Relaxed structures: Fm-3m ScAs(100) on Fm-3m TaN(100)

5 cells of ScAs(100) on 8 of TaN(100), with [031] along [001]; the film is strained by +1.5% and +1.5% in the plane and −0.4% along its normal. The learned potential PET-MAD placed the film on the substrate, for up to three pairs of terminations. DFT then relaxed up to 6 Å on each side of the interface, with the rest of the substrate held and the rest of the film rigid, and the same atoms of each slab alone.

The interface (25 As, 48 N, 25 Sc and 48 Ta atoms), relaxed in r2SCAN+rVV10:
146
Lattice="6.2063 6.2063 0 -6.2063 6.2063 0 0 0 38.4" pbc="T T F"
N -0.277 3.003 6.797
N 2.826 3.003 6.797
N -3.381 6.106 6.797
N -0.277 6.106 6.797
N 2.826 6.106 6.797
N 5.929 6.106 6.797
N -0.277 9.209 6.797
N 2.826 9.209 6.797
Ta 1.272 1.448 7.158
Ta -1.831 4.551 7.158
Ta 1.272 4.551 7.158
Ta 4.376 4.551 7.158
Ta -1.831 7.654 7.158
Ta 1.272 7.654 7.158
Ta 4.376 7.654 7.158
Ta 1.272 10.757 7.158
Ta -0.238 3.025 9.084
Ta 2.865 3.025 9.084
Ta -3.341 6.128 9.084
Ta -0.238 6.128 9.084
Ta 2.865 6.128 9.084
Ta 5.969 6.128 9.084
Ta -0.238 9.231 9.084
Ta 2.865 9.231 9.084
N 1.314 1.476 9.335
N -1.789 4.58 9.335
N 1.314 4.58 9.335
N 4.418 4.579 9.335
N -1.789 7.683 9.335
N 1.314 7.683 9.335
N 4.418 7.683 9.335
N 1.314 10.786 9.335
N -0.301 3.011 11.338
N 2.802 3.011 11.338
N -3.404 6.114 11.338
N -0.301 6.114 11.338
N 2.802 6.114 11.338
N 5.905 6.114 11.338
N -0.301 9.217 11.338
N 2.802 9.217 11.338
Ta 1.259 1.462 11.55
Ta -1.844 4.565 11.55
Ta 1.259 4.565 11.55
Ta 4.362 4.565 11.55
Ta -1.844 7.668 11.55
Ta 1.259 7.668 11.55
Ta 4.362 7.668 11.55
Ta 1.259 10.771 11.55
Ta -0.022 2.923 13.516
Ta 3.004 3.05 13.544
Ta 3.094 6.013 13.521
Ta 6.084 6.112 13.545
Ta -3.095 6.135 13.553
Ta -0.299 6.077 13.614
N 1.393 7.449 13.643
Ta -0.013 9.202 13.563
Ta 2.803 9.168 13.627
N -1.721 4.369 13.658
N 1.398 4.601 13.685
N 4.511 7.695 13.681
N -4.69 7.618 13.787
N 1.47 10.874 13.77
N -1.649 7.777 13.863
N -1.588 10.713 13.878
N -0.138 2.86 15.723
N 2.862 3.077 15.813
Ta -1.581 4.601 15.823
Ta 1.22 4.607 15.842
N 2.914 5.988 15.77
N -3.183 6.117 15.797
N 5.96 6.17 15.773
N -0.15 6.31 15.811
Ta 1.522 7.696 15.768
N -0.089 9.209 15.838
N 2.915 9.428 15.765
Ta 4.341 7.685 15.861
Ta -4.759 7.623 15.993
Ta 1.308 10.862 15.992
Ta 4.513 4.515 16.131
Ta -1.75 7.77 16.148
Ta -0.253 3.213 17.879
N -1.904 4.585 17.928
N 1.382 7.607 17.911
Ta 3.055 9.002 17.881
N 1.417 4.642 17.962
Ta -0.289 6.075 17.998
Ta -6.128 6.159 18.036
Ta 3.097 6.186 17.987
N 4.729 7.652 17.956
N 1.381 1.709 18.101
Ta 2.992 3.094 18.129
Ta -3.444 6.098 18.052
Ta -0.17 9.145 18.12
N 1.451 10.546 18.082
N -1.847 7.605 18.42
N -1.534 10.85 18.397
As -0.912 4.825 20.58
As -4.798 6.122 20.558
Sc -2.13 7.384 20.638
As 3.707 7.417 20.566
Sc -1.26 11.063 20.615
As 2.611 3.533 20.742
As 0.214 8.704 20.735
Sc 0.189 2.301 20.844
Sc -3.577 3.741 20.859
Sc 1.404 6.109 20.893
As 0.156 2.38 23.442
As -3.548 3.656 23.447
Sc -1.054 4.887 23.445
Sc -4.799 6.124 23.443
As -2.306 7.34 23.393
Sc 3.871 7.354 23.445
As -1.082 11.113 23.384
Sc 2.688 3.606 23.462
As 1.408 6.121 23.471
Sc 0.132 8.636 23.461
Sc 0.168 2.398 26.147
Sc -3.556 3.639 26.147
As 2.65 3.639 26.147
As -1.073 4.88 26.147
As -4.797 6.121 26.147
Sc 1.409 6.121 26.147
Sc -2.315 7.363 26.147
As 3.892 7.363 26.147
As 0.168 8.604 26.147
Sc -1.074 11.086 26.147
As 0.165 2.399 28.849
As -3.559 3.64 28.849
As 1.406 6.123 28.849
As -2.318 7.364 28.849
As -1.077 11.088 28.849
Sc 2.65 3.642 28.874
Sc -1.073 4.883 28.874
Sc -4.797 6.124 28.874
Sc 3.892 7.365 28.874
Sc 0.168 8.607 28.874
Sc 0.163 2.403 31.474
Sc -3.561 3.645 31.474
Sc 1.404 6.127 31.474
Sc -2.319 7.368 31.474
Sc -1.078 11.092 31.474
As 2.65 3.641 31.649
As -1.074 4.882 31.649
As -4.798 6.123 31.649
As 3.891 7.365 31.649
As 0.167 8.606 31.649

The strained slab of Fm-3m ScAs(100) alone (25 As and 25 Sc atoms), relaxed in r2SCAN+rVV10:
50
Lattice="6.2063 6.2063 0 -6.2063 6.2063 0 0 0 25.6" pbc="T T F"
As 2.566 3.661 7.297
As -1.157 4.903 7.298
As -4.88 6.144 7.298
As 3.807 7.386 7.298
As 0.083 8.626 7.298
Sc 0.08 2.425 7.472
Sc -3.645 3.665 7.474
Sc 1.319 6.147 7.474
Sc -2.402 7.39 7.475
Sc -1.161 11.114 7.474
As 0.082 2.419 10.099
As -3.642 3.661 10.099
Sc 2.564 3.661 10.072
Sc -1.159 4.901 10.071
Sc -4.883 6.143 10.072
As 1.323 6.144 10.099
As -2.401 7.385 10.099
Sc 3.807 7.384 10.071
Sc 0.082 8.626 10.072
As -1.16 11.109 10.099
Sc 0.085 2.419 12.801
Sc -3.638 3.66 12.801
As 2.568 3.66 12.801
As -1.156 4.901 12.801
As -4.88 6.142 12.801
Sc 1.327 6.143 12.801
Sc -2.397 7.384 12.801
As 3.809 7.384 12.801
As 0.085 8.625 12.801
Sc -1.156 11.108 12.801
As 0.082 2.42 15.503
As -3.641 3.661 15.503
Sc 2.568 3.663 15.527
Sc -1.156 4.904 15.527
Sc -4.88 6.145 15.527
As 1.324 6.144 15.503
As -2.4 7.385 15.503
Sc 3.809 7.387 15.527
Sc 0.085 8.628 15.527
As -1.159 11.109 15.503
Sc 0.081 2.424 18.127
Sc -3.643 3.666 18.127
Sc 1.322 6.148 18.127
Sc -2.402 7.389 18.127
Sc -1.161 11.113 18.127
As 2.567 3.662 18.303
As -1.157 4.903 18.303
As -4.88 6.145 18.303
As 3.808 7.386 18.303
As 0.085 8.627 18.303
